Relaxed crystal structures

Ni2InSb3 (P-6m2), relaxed in r2SCAN+rVV10:
{"group": "P-6m2", "cell": {"a": 4.06, "c": 8.802}, "sites": [["Ni", "2g", 0, 0, 0.1456], ["In", "1c", "1/3", "2/3", 0], ["Sb", "1b", 0, 0, 0.5], ["Sb", "2i", "2/3", "1/3", 0.2579]]}

Ni2InSb3 (P21), relaxed in r2SCAN+rVV10:
{"group": "P2_1", "cell": {"a": 6.407, "b": 6.493, "c": 6.428, "beta": 112.03}, "sites": [["Ni", "2a", 0.2341, 0, 0.0039], ["Ni", "2a", 0.7508, 0.0125, 0.5065], ["In", "2a", 0.3576, 0.3477, 0.8953], ["Sb", "2a", 0.6455, 0.6524, 0.6105], ["Sb", "2a", 0.152, 0.6467, 0.0999], ["Sb", "2a", 0.8528, 0.3691, 0.3924]]}

Ni2InSb3 (P21), relaxed in r2SCAN+rVV10:
{"group": "P2_1", "cell": {"a": 6.229, "b": 6.343, "c": 6.265, "beta": 95.87}, "sites": [["Ni", "2a", 0.016, 0.0173, 0.7488], ["Ni", "2a", 0.4983, 0.5, 0.7276], ["In", "2a", 0.3602, 0.3594, 0.0948], ["Sb", "2a", 0.8759, 0.1459, 0.3705], ["Sb", "2a", 0.6275, 0.6405, 0.3863], ["Sb", "2a", 0.1307, 0.8741, 0.1271]]}

NiSb2 (Pa-3), no spin, relaxed in r2SCAN+rVV10:
{"group": "Pa-3", "cell": {"a": 6.245}, "sites": [["Ni", "4a", 0, 0, 0], ["Sb", "8c", 0.3689, 0.3689, 0.3689]]}

NiSb2 (Pnnm), no spin, relaxed in r2SCAN+rVV10:
{"group": "Pnnm", "cell": {"a": 5.17, "b": 6.29, "c": 3.85}, "sites": [["Ni", "2a", 0, 0, 0], ["Sb", "4g", 0.2196, 0.3593, 0]]}

Ni2InSb3 (P3), relaxed in r2SCAN+rVV10:
{"group": "P3", "cell": {"a": 7.861, "c": 33.242}, "sites": [["In", "1b", "1/3", "2/3", 0.991], ["Sb", "3d", 0.8396, 0.1558, -0.0081], ["Ni", "1a", 0, 0, 0.0367], ["Ni", "3d", 0.5045, 0.0106, 0.0306], ["Sb", "1c", "2/3", "1/3", 0.071], ["Sb", "3d", 0.1702, 0.8293, 0.0668], ["Ni", "1a", 0, 0, 0.1084], ["Ni", "3d", 0.4978, -0.0045, 0.1079], ["Sb", "1b", "1/3", "2/3", 0.146], ["Sb", "3d", 0.8337, 0.1664, 0.1457], ["Ni", "1a", 0, 0, 0.1839], ["Ni", "3d", 0.5009, 0.0015, 0.184], ["Sb", "1c", "2/3", "1/3", 0.2223], ["Sb", "3d", 0.1666, 0.8336, 0.2223], ["Ni", "1a", 0, 0, 0.2604], ["Ni", "3d", 0.5, -0.0004, 0.2606], ["Sb", "1b", "1/3", "2/3", 0.2987], ["Sb", "3d", 0.8343, 0.1656, 0.2985], ["Ni", "1a", 0, 0, 0.3381], ["Ni", "3d", 0.4981, -0.0023, 0.3361], ["Sb", "1c", "2/3", "1/3", 0.375], ["Sb", "3d", 0.1607, 0.833, 0.3775], ["Ni", "1a", 0, 0, 0.4201], ["Ni", "3d", 0.4945, -0.0004, 0.4116], ["Sb", "1b", "1/3", "2/3", 0.4473], ["Sb", "3d", 0.8149, 0.1723, 0.4507], ["In", "1a", 0, 0, 0.5147], ["In", "1b", "1/3", "2/3", 0.5335], ["In", "1c", "2/3", "1/3", 0.5245], ["Sb", "3d", 0.3249, 0.004, 0.5565], ["In", "3d", 0.3301, -0.0014, 0.6416], ["Sb", "3d", 0.6661, 0.001, 0.6713], ["In", "3d", 0.6698, -0.0001, 0.7566], ["Sb", "3d", 0.3386, 0.0005, 0.7864], ["In", "3d", 0.3487, 0.0044, 0.8715], ["Sb", "1a", 0, 0, 0.8899], ["Sb", "1b", "1/3", "2/3", 0.9049], ["Sb", "1c", "2/3", "1/3", 0.9089], ["Ni", "1a", 0, 0, 0.962], ["Ni", "1c", "2/3", "1/3", 0.9862]]}

Ni2InSb3 (Imm2), relaxed in r2SCAN+rVV10:
{"group": "Imm2", "cell": {"a": 4.108, "b": 4.948, "c": 173.102}, "sites": [["Ni", "4d", 0, 0.2503, 0], ["Ni", "4d", 0, 0.2497, 0.5192], ["Ni", "4d", 0, 0.2494, 0.0386], ["Ni", "4d", 0, 0.2499, 0.558], ["Ni", "4d", 0, 0.25, 0.0775], ["Ni", "4d", 0, 0.25, 0.5969], ["Ni", "4d", 0, 0.25, 0.1163], ["Ni", "4d", 0, 0.25, 0.6357], ["Ni", "4d", 0, 0.25, 0.1551], ["Ni", "4d", 0, 0.2501, 0.6745], ["Ni", "4d", 0, 0.2504, 0.1939], ["Ni", "4d", 0, 0.2506, 0.7133], ["Ni", "4d", 0, 0.2497, 0.2326], ["Sb", "2b", 0, 0.5, 0.5058], ["Sb", "2a", 0, 0, 0.4935], ["Sb", "2a", 0, 0, 0.0254], ["Sb", "2b", 0, 0.5, 0.013], ["Sb", "2b", 0, 0.5, 0.5449], ["Sb", "2a", 0, 0, 0.5324], ["Sb", "2a", 0, 0, 0.0643], ["Sb", "2b", 0, 0.5, 0.0518], ["Sb", "2b", 0, 0.5, 0.5837], ["Sb", "2a", 0, 0, 0.5712], ["Sb", "2a", 0, 0, 0.1031], ["Sb", "2b", 0, 0.5, 0.0906], ["Sb", "2b", 0, 0.5, 0.6225], ["Sb", "2a", 0, 0, 0.61], ["Sb", "2a", 0, 0, 0.1419], ["Sb", "2b", 0, 0.5, 0.1295], ["Sb", "2b", 0, 0.5, 0.6614], ["Sb", "2a", 0, 0, 0.6489], ["Sb", "2a", 0, 0, 0.1808], ["Sb", "2b", 0, 0.5, 0.1683], ["Sb", "2b", 0, 0.5, 0.7001], ["Sb", "2a", 0, 0, 0.6877], ["Sb", "2a", 0, 0, 0.2196], ["Sb", "2b", 0, 0.5, 0.2072], ["Sb", "2b", 0, 0.5, 0.7394], ["Sb", "2a", 0, 0, 0.7266], ["Sb", "2b", 0, 0.5, 0.2453], ["Sb", "2b", 0, 0.5, 0.7649], ["Sb", "2b", 0, 0.5, 0.2841], ["Sb", "2b", 0, 0.5, 0.8032], ["Sb", "2b", 0, 0.5, 0.3223], ["Sb", "2b", 0, 0.5, 0.8415], ["Sb", "2b", 0, 0.5, 0.3606], ["Sb", "2b", 0, 0.5, 0.8797], ["Sb", "2b", 0, 0.5, 0.3988], ["Sb", "2b", 0, 0.5, 0.918], ["Sb", "2b", 0, 0.5, 0.4371], ["Sb", "2b", 0, 0.5, 0.9563], ["Sb", "2b", 0, 0.5, 0.4755], ["In", "2a", 0, 0, 0.7566], ["In", "2a", 0, 0, 0.2758], ["In", "2a", 0, 0, 0.7949], ["In", "2a", 0, 0, 0.3141], ["In", "2a", 0, 0, 0.8332], ["In", "2a", 0, 0, 0.3523], ["In", "2a", 0, 0, 0.8714], ["In", "2a", 0, 0, 0.3906], ["In", "2a", 0, 0, 0.9097], ["In", "2a", 0, 0, 0.4288], ["In", "2a", 0, 0, 0.948], ["In", "2a", 0, 0, 0.4672], ["In", "2a", 0, 0, 0.9868]]}

Ni2InSb3 (Pm), relaxed in r2SCAN+rVV10:
{"group": "Pm", "cell": {"a": 6.714, "b": 4.095, "c": 63.981, "beta": 88.16}, "sites": [["In", "1a", 0.3333, 0, 0.998], ["Sb", "1b", 0.8318, 0.5, -0.0023], ["Ni", "1a", 0.98, 0, 0.0163], ["Ni", "1b", 0.4988, 0.5, 0.0178], ["Sb", "1a", 0.6416, 0, 0.0365], ["Sb", "1b", 0.1486, 0.5, 0.0344], ["Ni", "1a", 0.9802, 0, 0.0556], ["Ni", "1b", 0.4762, 0.5, 0.0565], ["Sb", "1a", 0.31, 0, 0.0755], ["Sb", "1b", 0.8126, 0.5, 0.0754], ["Ni", "1a", 0.9659, 0, 0.0951], ["Ni", "1b", 0.4662, 0.5, 0.0952], ["Sb", "1a", 0.6207, 0, 0.1148], ["Sb", "1b", 0.1203, 0.5, 0.1148], ["Ni", "1a", 0.9535, 0, 0.1344], ["Ni", "1b", 0.4537, 0.5, 0.1345], ["Sb", "1a", 0.2865, 0, 0.1541], ["Sb", "1b", 0.7868, 0.5, 0.1541], ["Ni", "1a", 0.9413, 0, 0.1738], ["Ni", "1b", 0.4415, 0.5, 0.1738], ["Sb", "1a", 0.5963, 0, 0.1934], ["Sb", "1b", 0.0963, 0.5, 0.1934], ["Ni", "1a", 0.9292, 0, 0.2131], ["Ni", "1b", 0.4292, 0.5, 0.2131], ["Sb", "1a", 0.2624, 0, 0.2327], ["Sb", "1b", 0.7624, 0.5, 0.2328], ["Ni", "1a", 0.9175, 0, 0.2524], ["Ni", "1b", 0.4173, 0.5, 0.2524], ["Sb", "1a", 0.5724, 0, 0.272], ["Sb", "1b", 0.0725, 0.5, 0.2721], ["Ni", "1a", 0.9054, 0, 0.2917], ["Ni", "1b", 0.4054, 0.5, 0.2917], ["Sb", "1a", 0.2384, 0, 0.3113], ["Sb", "1b", 0.7384, 0.5, 0.3113], ["Ni", "1a", 0.8932, 0, 0.331], ["Ni", "1b", 0.3933, 0.5, 0.331], ["Sb", "1a", 0.5485, 0, 0.3507], ["Sb", "1b", 0.0483, 0.5, 0.3506], ["Ni", "1a", 0.8815, 0, 0.3703], ["Ni", "1b", 0.3818, 0.5, 0.3703], ["Sb", "1a", 0.2145, 0, 0.39], ["Sb", "1b", 0.7147, 0.5, 0.3901], ["Ni", "1a", 0.87, 0, 0.4097], ["Ni", "1b", 0.3687, 0.5, 0.4096], ["Sb", "1a", 0.5244, 0, 0.4292], ["Sb", "1b", 0.0241, 0.5, 0.4292], ["Ni", "1a", 0.8568, 0, 0.4492], ["Ni", "1b", 0.3565, 0.5, 0.449], ["Sb", "1a", 0.1929, 0, 0.4688], ["Sb", "1b", 0.6904, 0.5, 0.4683], ["Ni", "1a", 0.8479, 0, 0.4891], ["Ni", "1b", 0.3505, 0.5, 0.4886], ["Sb", "1a", 0.5053, 0, 0.5065], ["Sb", "1b", 1.0044, 0.5, 0.5058], ["In", "1a", 0.3594, 0, 0.5486], ["Sb", "1b", 0.0774, 0.5, 0.5498], ["Sb", "1a", 0.5629, 0, 0.5862], ["In", "1b", 0.8374, 0.5, 0.5864], ["In", "1a", 0.329, 0, 0.6231], ["Sb", "1b", 0.0536, 0.5, 0.6232], ["Sb", "1a", 0.5427, 0, 0.66], ["In", "1b", 0.8182, 0.5, 0.66], ["In", "1a", 0.3069, 0, 0.6968], ["Sb", "1b", 0.0315, 0.5, 0.6969], ["Sb", "1a", 0.5205, 0, 0.7336], ["In", "1b", 0.7958, 0.5, 0.7338], ["In", "1a", 0.2845, 0, 0.7705], ["Sb", "1b", 0.0092, 0.5, 0.7706], ["Sb", "1a", 0.4982, 0, 0.8073], ["In", "1b", 0.7736, 0.5, 0.8075], ["In", "1a", 0.2622, 0, 0.8441], ["Sb", "1b", 0.9865, 0.5, 0.8443], ["Sb", "1a", 0.4762, 0, 0.8808], ["In", "1b", 0.7516, 0.5, 0.8814], ["In", "1a", 0.2407, 0, 0.9177], ["Sb", "1b", 0.9647, 0.5, 0.9181], ["Sb", "1a", 0.4459, 0, 0.9547], ["In", "1b", 0.7264, 0.5, 0.9549]]}

Ni2InSb3 (P2), relaxed in r2SCAN+rVV10:
{"group": "P2", "cell": {"a": 6.421, "b": 6.667, "c": 38.119, "beta": 90.83}, "sites": [["Sb", "1a", 0, 0.583, 0], ["Sb", "1c", 0.5, 0.4119, 0], ["Ni", "2e", 0.8452, 0.2483, 0.0207], ["Ni", "2e", 0.3445, 0.7478, 0.0206], ["Ni", "2e", 0.0343, 0.7472, 0.0619], ["Ni", "2e", 0.5344, 0.2469, 0.0617], ["Ni", "2e", 0.2219, 0.2468, 0.102], ["Ni", "2e", 0.7229, 0.7476, 0.1022], ["Ni", "2e", 0.4133, 0.7495, 0.1438], ["Ni", "2e", 0.9157, 0.2456, 0.1446], ["Ni", "2e", 0.6025, 0.2443, 0.1833], ["Ni", "2e", 0.1014, 0.7467, 0.1842], ["Ni", "2e", 0.7819, 0.7446, 0.225], ["Ni", "2e", 0.2862, 0.2659, 0.2242], ["Sb", "2e", 0.1896, 0.083, 0.0409], ["Sb", "2e", 0.6902, 0.9118, 0.0409], ["Sb", "2e", 0.379, 0.5834, 0.082], ["Sb", "2e", 0.8779, 0.4111, 0.0825], ["Sb", "2e", 0.5675, 0.0808, 0.1233], ["Sb", "2e", 0.0663, 0.9141, 0.1239], ["Sb", "2e", 0.7556, 0.5831, 0.1645], ["Sb", "2e", 0.2584, 0.4144, 0.1637], ["Sb", "2e", 0.9424, 0.0875, 0.2097], ["Sb", "2e", 0.4364, 0.9133, 0.2079], ["Sb", "2e", 0.1322, 0.5951, 0.2468], ["Sb", "2e", 0.6498, 0.4013, 0.2446], ["In", "2e", 0.65, 0.849, 0.2875], ["In", "2e", 0.3101, 0.1651, 0.2903], ["Sb", "2e", -0.0241, 0.0161, 0.3302], ["Sb", "2e", 0.4712, 0.519, 0.3282], ["In", "2e", 0.232, 0.767, 0.3729], ["In", "2e", 0.7469, 0.2918, 0.3712], ["Sb", "2e", 0.4954, 0.0289, 0.4127], ["Sb", "2e", -0.0064, 0.5241, 0.4169], ["In", "2e", 0.7412, 0.7794, 0.4571], ["In", "2e", 0.2507, 0.2693, 0.4576], ["Sb", "1b", 0, 0.0229, 0.5], ["Sb", "1d", 0.5, 0.5255, 0.5]]}

Ni2InSb3 (P1), relaxed in r2SCAN+rVV10:
{"group": "P1", "cell": {"a": 6.422, "b": 6.676, "c": 41.378, "alpha": 87.38, "beta": 90.76, "gamma": 89.75}, "sites": [["Ni", "1a", 0, 0, 0], ["Ni", "1a", 0.5001, 0.4999, 0.0001], ["Sb", "1a", 0.845, 0.33, 0.019], ["Sb", "1a", 0.3442, 0.1587, 0.0189], ["Ni", "1a", 0.6894, 0.9902, 0.0379], ["Ni", "1a", 0.1892, 0.4893, 0.0379], ["Sb", "1a", 0.0341, 0.8192, 0.0567], ["Sb", "1a", 0.5345, 0.6482, 0.0567], ["Ni", "1a", 0.879, 0.4784, 0.0759], ["Ni", "1a", 0.3791, 0.9775, 0.0758], ["Sb", "1a", 0.224, 0.3087, 0.0945], ["Sb", "1a", 0.7223, 0.1371, 0.0949], ["Ni", "1a", 0.0665, 0.9673, 0.113], ["Ni", "1a", 0.5677, 0.4682, 0.1132], ["Sb", "1a", 0.4118, 0.7956, 0.1326], ["Sb", "1a", 0.9102, 0.6293, 0.1331], ["Ni", "1a", 0.257, 0.459, 0.1514], ["Ni", "1a", 0.7595, 0.9558, 0.1521], ["Sb", "1a", 0.6, 0.2876, 0.1706], ["Sb", "1a", 0.1018, 0.1194, 0.1698], ["Ni", "1a", 0.4461, 0.9442, 0.1879], ["Ni", "1a", 0.9456, 0.4468, 0.1888], ["Sb", "1a", 0.786, 0.7807, 0.2122], ["Sb", "1a", 0.2803, 0.6069, 0.2103], ["Ni", "1a", 0.6253, 0.4339, 0.2263], ["Ni", "1a", 0.1295, 0.9549, 0.2256], ["Sb", "1a", 0.9755, 0.2788, 0.2464], ["Sb", "1a", 0.4932, 0.0854, 0.2443], ["In", "1a", 0.4971, 0.5231, 0.284], ["In", "1a", 0.1569, 0.8382, 0.2866], ["Sb", "1a", 0.8225, 0.6799, 0.3234], ["Sb", "1a", 0.317, 0.1826, 0.3215], ["In", "1a", 0.0771, 0.4181, 0.3627], ["In", "1a", 0.594, 0.946, 0.3611], ["Sb", "1a", 0.3427, 0.6695, 0.399], ["Sb", "1a", 0.838, 0.1663, 0.4037], ["In", "1a", 0.5844, 0.4115, 0.4408], ["In", "1a", 0.0979, 0.8975, 0.44], ["Sb", "1a", 0.8465, 0.645, 0.4799], ["Sb", "1a", 0.342, 0.1426, 0.4798], ["In", "1a", 0.0962, 0.3815, 0.5192], ["In", "1a", 0.6007, 0.8855, 0.5189], ["Sb", "1a", 0.3594, 0.6156, 0.558], ["Sb", "1a", 0.8448, 0.1282, 0.5589], ["In", "1a", 0.6004, 0.3576, 0.6006], ["In", "1a", 0.1068, 0.8607, 0.5946], ["Sb", "1a", 0.8681, 0.6104, 0.6364], ["Sb", "1a", 0.3463, 0.0849, 0.6377], ["In", "1a", 0.1223, 0.3518, 0.6761], ["In", "1a", 0.6268, 0.8464, 0.6774], ["Sb", "1a", 0.4595, 0.496, 0.7145], ["Sb", "1a", 0.7861, 0.179, 0.7145], ["Sb", "1a", 0.0172, 0.7286, 0.7536], ["In", "1a", 0.501, 0.9045, 0.7578], ["Ni", "1a", 0.3642, 0.5548, 0.7721], ["Ni", "1a", 0.8615, 0.0626, 0.7726], ["Sb", "1a", 0.2089, 0.2144, 0.79], ["Sb", "1a", 0.7112, 0.3958, 0.7917], ["Ni", "1a", 0.5547, 0.0583, 0.8137], ["Ni", "1a", 0.0555, 0.5506, 0.8105], ["Sb", "1a", 0.4016, 0.7081, 0.8291], ["Sb", "1a", 0.8991, 0.8828, 0.8281], ["Ni", "1a", 0.7455, 0.5404, 0.8492], ["Ni", "1a", 0.2398, 0.0399, 0.8481], ["Sb", "1a", 0.5862, 0.203, 0.8682], ["Sb", "1a", 0.0904, 0.3708, 0.8669], ["Ni", "1a", 0.9326, 0.033, 0.8864], ["Ni", "1a", 0.4313, 0.5308, 0.8866], ["Sb", "1a", 0.777, 0.6915, 0.9054], ["Sb", "1a", 0.2774, 0.8614, 0.9051], ["Ni", "1a", 0.122, 0.5207, 0.9244], ["Ni", "1a", 0.6224, 0.0207, 0.9247], ["Sb", "1a", 0.9658, 0.1802, 0.9431], ["Sb", "1a", 0.4663, 0.3515, 0.9436], ["Ni", "1a", 0.3099, 0.0092, 0.9619], ["Ni", "1a", 0.8105, 0.5107, 0.962], ["Sb", "1a", 0.1548, 0.6694, 0.9812], ["Sb", "1a", 0.6556, 0.8404, 0.9812]]}

Ni2InSb3 (C2221), relaxed in r2SCAN+rVV10:
{"group": "C222_1", "cell": {"a": 6.3, "b": 12.062, "c": 6.294}, "sites": [["Ni", "4b", 0, 0.1334, 0.25], ["Ni", "4b", 0, 0.3592, 0.25], ["In", "4a", 0.7445, 0, 0], ["Sb", "4a", 0.2437, 0, 0], ["Sb", "8c", 0.1639, 0.2549, 0.9157]]}

Pd2InSb3 (C2221), no spin, relaxed in r2SCAN+rVV10:
{"group": "C222_1", "cell": {"a": 6.545, "b": 12.455, "c": 6.531}, "sites": [["Pd", "4b", 0, 0.1277, 0.25], ["Pd", "4b", 0, 0.3675, 0.25], ["In", "4a", 0.744, 0, 0], ["Sb", "4a", 0.2452, 0, 0], ["Sb", "8c", 0.1587, 0.2531, 0.9114]]}

Pd2InSb3 (P21), no spin, relaxed in r2SCAN+rVV10:
{"group": "P2_1", "cell": {"a": 6.799, "b": 6.763, "c": 6.843, "beta": 119.3}, "sites": [["Pd", "2a", 0.2566, 0, 0.0259], ["Pd", "2a", 0.7361, 0.0126, 0.4815], ["In", "2a", 0.3427, 0.3573, 0.919], ["Sb", "2a", 0.6604, 0.6465, 0.5849], ["Sb", "2a", 0.1573, 0.6381, 0.1035], ["Sb", "2a", 0.8429, 0.3747, 0.3864]]}

InSb (Fm-3m), no spin, relaxed in r2SCAN+rVV10:
{"group": "Fm-3m", "cell": {"a": 6.054}, "sites": [["In", "4a", 0, 0, 0], ["Sb", "4b", 0.5, 0.5, 0.5]]}

Ni2InSb3 (P2), no spin, relaxed in r2SCAN+rVV10:
{"group": "P2", "cell": {"a": 6.395, "b": 6.614, "c": 19.158, "beta": 84.2}, "sites": [["Sb", "1a", 0, 0.914, 0], ["Sb", "1c", 0.5, 0.0781, 0], ["Ni", "2e", 0.3313, 0.7485, 0.0422], ["Ni", "2e", 0.8332, 0.244, 0.044], ["Sb", "2e", 0.6584, 0.5832, 0.0833], ["Sb", "2e", 0.1634, 0.4115, 0.0805], ["Ni", "2e", 0.492, 0.241, 0.1203], ["Ni", "2e", 0.991, 0.7462, 0.1213], ["Sb", "2e", 0.8147, 0.0876, 0.1734], ["Sb", "2e", 0.3087, 0.9094, 0.1712], ["Ni", "2e", 0.6457, 0.7449, 0.2049], ["Ni", "2e", 0.1481, 0.265, 0.2027], ["Sb", "2e", 0.9824, 0.5981, 0.2477], ["Sb", "2e", 0.4981, 0.4003, 0.2429], ["In", "2e", 0.4892, 0.8637, 0.3295], ["In", "2e", 0.121, 0.1669, 0.3352], ["Sb", "2e", 0.7608, 0.0391, 0.4224], ["Sb", "2e", 0.2611, 0.5336, 0.4053], ["In", "1b", 0, 0.7712, 0.5], ["In", "1d", 0.5, 0.3346, 0.5]]}

Ni2InSb3 (P21/m), relaxed in r2SCAN+rVV10:
{"group": "P2_1/m", "cell": {"a": 5.24, "b": 3.913, "c": 24.194, "beta": 90.07}, "sites": [["Ni", "2e", 0.1308, 0.25, 0.4811], ["Ni", "2e", 0.1745, 0.25, 0.7501], ["Ni", "2e", 0.3198, 0.25, 0.1245], ["Ni", "2e", 0.3337, 0.25, 0.3771], ["In", "2e", 0.1801, 0.25, 0.0239], ["In", "2e", 0.6274, 0.25, 0.4621], ["Sb", "2e", 0.1044, 0.25, 0.2852], ["Sb", "2e", 0.3902, 0.25, 0.6558], ["Sb", "2e", 0.4292, 0.25, 0.9147], ["Sb", "2e", 0.5469, 0.25, 0.2154], ["Sb", "2e", 0.9392, 0.25, 0.5844], ["Sb", "2e", 0.9626, 0.25, 0.846]]}
